Relaxed structures: P63mc CdBr2(0001) [4H polytype] on P-3m1 La2O3(0001)

1 cell of CdBr2(0001) on 1 of La2O3(0001), with [2-1-10] along [11-20]; the film is strained by −1.7% and −1.7% in the plane and +2.1% along its normal. The learned potential PET-MAD placed the film on the substrate, for up to three pairs of terminations. DFT then relaxed up to 6 Å on each side of the interface, with the rest of the substrate held and the rest of the film rigid, and the same atoms of each slab alone.

The interface (8 Br, 4 Cd, 6 La and 9 O atoms), relaxed in r2SCAN+rVV10:
27
Lattice="3.9241 0 0 -1.9621 3.3984 0 0 0 56" pbc="T T F"
O -0.001 2.262 7.224
La 1.959 1.127 7.852
O 0.003 0.007 9.387
La -0.003 2.263 10.881
O 1.964 1.134 11.555
O 0 2.266 13.32
La 1.962 1.133 13.979
O 0 0 15.469
La 0 2.266 16.96
O 1.962 1.133 17.618
O 0 2.265 19.402
La 1.962 1.133 20.061
O 1.962 3.396 21.54
La 0.001 2.264 23.041
O 1.962 1.131 23.655
Br 0.002 2.267 26.486
Cd 1.964 1.134 28.066
Br 0.002 0.001 29.662
Br 1.961 1.134 32.823
Cd -0.001 2.267 34.426
Br 3.923 0.001 36.031
Br 1.961 1.134 39.262
Cd 3.923 0.001 40.866
Br -0.001 2.267 42.47
Br 1.969 1.134 45.616
Cd 0.008 2.267 47.207
Br 0.006 0.001 48.805

The strained slab of P63mc CdBr2(0001) [4H polytype] alone (8 Br and 4 Cd atoms), relaxed in r2SCAN+rVV10:
12
Lattice="3.9241 0 0 -1.9621 3.3984 0 0 0 35.84" pbc="T T F"
Br 0.007 2.262 6.756
Cd 1.969 1.131 8.352
Br -1.957 3.397 9.945
Br 1.958 1.135 13.101
Cd -0.004 2.267 14.705
Br 3.92 0.002 16.309
Br 1.958 1.135 19.541
Cd 3.92 0.002 21.144
Br -0.004 2.267 22.748
Br 1.966 1.135 25.895
Cd 0.005 2.268 27.486
Br 0.004 0.001 29.084
